Relaxed surfaces of CrAsNa (P4/nmm)

Miller indices refer to the conventional cell with roughly a = 4.0 Å, c = 6.9 Å. A slab's termination, or an adsorbate's site, needn't be the most stable one. Unless it was free, the lattice is the bulk crystal's, which may come from another functional.

A (001) slab (4 As, 4 Cr and 4 Na atoms), relaxed in RPBE:
12
Lattice="4.0417 0 0 0 4.0417 0 0 0 27.5238" pbc="T T F"
Na 1.01 1.01 7.452
As 3.031 3.031 8.461
Cr 3.031 1.01 10.05
Cr 1.01 3.031 10.05
As 1.01 1.01 11.627
Na 3.031 3.031 12.69
Na 1.01 1.01 14.833
As 3.031 3.031 15.897
Cr 3.031 1.01 17.474
Cr 1.01 3.031 17.474
As 1.01 1.01 19.063
Na 3.031 3.031 20.072

A (001) slab with H added as an adsorbate (8 As, 8 Cr, 1 H and 8 Na atoms), relaxed in RPBE with the first 16 atoms held:
25
Lattice="4.0417 4.0417 0 -4.0417 4.0417 0 0 0 27.5238" pbc="T T F"
Na 1.01 1.01 6.202
Na 1.01 5.052 6.202
As -1.01 3.031 7.211
As 3.031 3.031 7.211
Cr -1.01 1.01 8.8
Cr -3.031 3.031 8.8
Cr 1.01 3.031 8.8
Cr -1.01 5.052 8.8
As 1.01 1.01 10.377
As 1.01 5.052 10.377
Na -1.01 3.031 11.44
Na 3.031 3.031 11.44
Na 1.01 1.01 13.583
Na 1.01 5.052 13.583
As -1.01 3.031 14.647
As 3.031 3.031 14.647
Cr 1.01 3.129 16.216
Cr -0.913 5.052 16.216
Cr 2.933 5.052 16.216
Cr 1.01 6.975 16.216
As 1.01 1.01 17.577
As 1.01 5.052 17.928
Na -1.011 3.03 18.809
Na 3.03 3.03 18.809
H 1.009 1.009 19.227

A (001) slab with H added as an adsorbate (8 As, 8 Cr, 1 H and 8 Na atoms, net moment 0.3 μB), relaxed in RPBE with the first 16 atoms held:
25
Lattice="4.0417 4.0417 0 -4.0417 4.0417 0 0 0 27.5238" pbc="T T F"
Na 1.01 1.01 6.202
Na 1.01 5.052 6.202
As -1.01 3.031 7.211
As 3.031 3.031 7.211
Cr -1.01 1.01 8.8
Cr -3.031 3.031 8.8
Cr 1.01 3.031 8.8
Cr -1.01 5.052 8.8
As 1.01 1.01 10.377
As 1.01 5.052 10.377
Na -1.01 3.031 11.44
Na 3.031 3.031 11.44
Na 1.01 1.01 13.583
Na 1.01 5.052 13.583
As -1.01 3.031 14.647
As 3.031 3.031 14.647
Cr -3.031 3.031 16.231
Cr 1.01 3.031 16.231
Cr -1.01 5.052 16.165
Cr -1.01 1.01 16.275
As -2.995 5.052 17.815
As 0.975 5.052 17.815
H -1.009 1.01 17.941
Na -1.01 3.094 18.881
Na -1.01 7.01 18.881

A (001) slab with OH added as an adsorbate (8 As, 8 Cr, 1 H, 8 Na and 1 O atoms), relaxed in RPBE with the first 16 atoms held:
26
Lattice="4.0417 4.0417 0 -4.0417 4.0417 0 0 0 27.5238" pbc="T T F"
Na 1.01 1.01 6.202
Na 1.01 5.052 6.202
As -1.01 3.031 7.211
As 3.031 3.031 7.211
Cr -1.01 1.01 8.8
Cr -3.031 3.031 8.8
Cr 1.01 3.031 8.8
Cr -1.01 5.052 8.8
As 1.01 1.01 10.377
As 1.01 5.052 10.377
Na -1.01 3.031 11.44
Na 3.031 3.031 11.44
Na 1.01 1.01 13.583
Na 1.01 5.052 13.583
As -1.01 3.031 14.647
As 3.031 3.031 14.647
Cr 1.01 3.089 16.202
Cr -0.958 5.053 16.195
Cr 2.979 5.053 16.195
Cr 1.01 7.024 16.176
As -3.031 5.016 17.555
As 1.01 5.102 17.732
Na -0.752 2.99 19.264
Na 2.773 2.99 19.264
O 1.01 2.647 20.556
H 1.01 2.532 21.516

A (001) slab (8 As, 8 Cr and 8 Na atoms), relaxed in RPBE with the first 16 atoms held:
24
Lattice="4.0417 4.0417 0 -4.0417 4.0417 0 0 0 27.5238" pbc="T T F"
Na 1.01 1.01 6.202
Na 1.01 5.052 6.202
As -1.01 3.031 7.211
As 3.031 3.031 7.211
Cr -1.01 1.01 8.8
Cr -3.031 3.031 8.8
Cr 1.01 3.031 8.8
Cr -1.01 5.052 8.8
As 1.01 1.01 10.377
As 1.01 5.052 10.377
Na -1.01 3.031 11.44
Na 3.031 3.031 11.44
Na 1.01 1.01 13.583
Na 1.01 5.052 13.583
As -1.01 3.031 14.647
As 3.031 3.031 14.647
Cr -1.009 1.011 16.216
Cr -3.031 3.032 16.217
Cr 1.01 3.03 16.216
Cr -1.012 5.053 16.216
As -3.031 5.051 17.802
As 1.01 5.053 17.798
Na -1.007 3.03 18.809
Na 3.027 3.03 18.809
